Relaxed surfaces of GeAs2O7 (P21)

Miller indices refer to the conventional cell with roughly a = 4.8 Å, b = 8.0 Å, c = 6.9 Å, beta = 109.0°. A slab's termination, or an adsorbate's site, needn't be the most stable one. Unless it was free, the lattice is the bulk crystal's, which may come from another functional.

A (001) slab (8 As, 4 Ge and 28 O atoms), relaxed in r2SCAN+rVV10:
40
Lattice="4.8266 0 0 0 7.7833 0 0 0 29.1363" pbc="T T F"
O 2.051 4.326 6.785
As 1.934 3.619 8.205
O 2.827 2.2 8.582
O 0.314 3.237 8.676
O 2.454 4.807 9.474
Ge 4.233 2.107 9.736
O 3.515 0.469 10.294
O 0.998 1.662 10.573
As 2.045 0.502 11.126
As 2.886 4.512 11.102
O 3.651 3.004 11.178
O 1.406 6.754 11.255
O 3.982 5.697 11.523
O 1.544 4.344 12.102
Ge 0.59 5.812 12.719
O 2.375 1.008 12.765
O 4.59 7.315 13.469
O 4.539 4.602 13.831
O 2.026 6.246 13.916
As 2.994 7.618 13.9
O 0.807 2.355 15.22
As 4.665 3.726 15.236
O 3.12 0.71 15.305
O 3.069 3.423 15.667
Ge 2.242 1.92 16.418
O 0.458 4.9 16.372
O 1.288 0.452 17.034
O 3.677 1.805 17.613
O 1.427 2.862 17.881
As 4.773 0.621 18.035
As 0.788 4.394 18.01
O 4.008 6.896 17.958
O 1.834 5.553 18.564
O 4.144 4.361 18.843
Ge 3.426 5.998 19.401
O 0.378 0.915 19.662
O 2.519 7.129 20.46
O 0.005 6.092 20.554
As 0.899 7.511 20.931
O 0.782 0.434 22.351

A (001) slab (12 As, 6 Ge and 42 O atoms), relaxed in r2SCAN+rVV10 with the first 26 atoms held:
60
Lattice="4.8266 0 0 0 7.7833 0 0 0 35.9958" pbc="T T F"
O 4.538 4.553 13.809
O 2.011 6.221 13.941
As 2.979 7.593 13.905
O 0.822 2.33 15.196
As 4.68 3.701 15.232
O 3.121 0.661 15.327
O 3.096 3.381 15.679
O 0.451 4.901 16.345
Ge 2.234 1.892 16.409
O 1.262 0.428 17.027
O 3.625 1.703 17.655
O 1.461 2.867 17.822
As 4.751 0.545 18.028
As 0.914 4.437 17.968
O 4.204 6.758 18.174
O 2.04 5.594 18.341
O 4.402 4.32 18.969
Ge 3.431 5.784 19.587
O 0.387 1.009 19.651
O 2.569 7.272 20.317
O 2.544 4.553 20.669
O 0.016 6.221 20.8
As 0.985 7.593 20.764
O 3.654 2.33 22.055
As 2.686 3.701 22.091
O 1.127 0.661 22.186
O 2.051 4.298 6.784
As 1.932 3.595 8.206
O 2.825 2.176 8.585
O 0.312 3.211 8.675
O 2.45 4.786 9.473
Ge 4.231 2.086 9.738
O 3.514 0.451 10.305
O 0.997 1.642 10.577
As 2.043 0.485 11.135
As 2.887 4.493 11.1
O 3.648 2.983 11.179
O 1.41 6.735 11.27
O 3.988 5.676 11.513
O 1.55 4.324 12.103
Ge 0.584 5.785 12.724
O 2.364 0.991 12.778
O 4.574 7.284 13.47
O 1.091 3.393 22.525
O 3.301 4.883 23.218
Ge 0.254 1.893 23.272
O 4.115 0.432 23.892
O 1.677 1.784 24.482
O 4.254 2.843 24.726
O 2.017 6.875 24.817
As 2.778 0.602 24.896
As 3.622 4.377 24.861
O 4.668 5.534 25.419
O 2.151 4.343 25.691
Ge 1.434 5.977 26.258
O 3.215 0.894 26.523
O 0.527 7.103 27.321
O 2.84 6.067 27.411
As 3.733 7.486 27.79
O 3.614 0.406 29.212
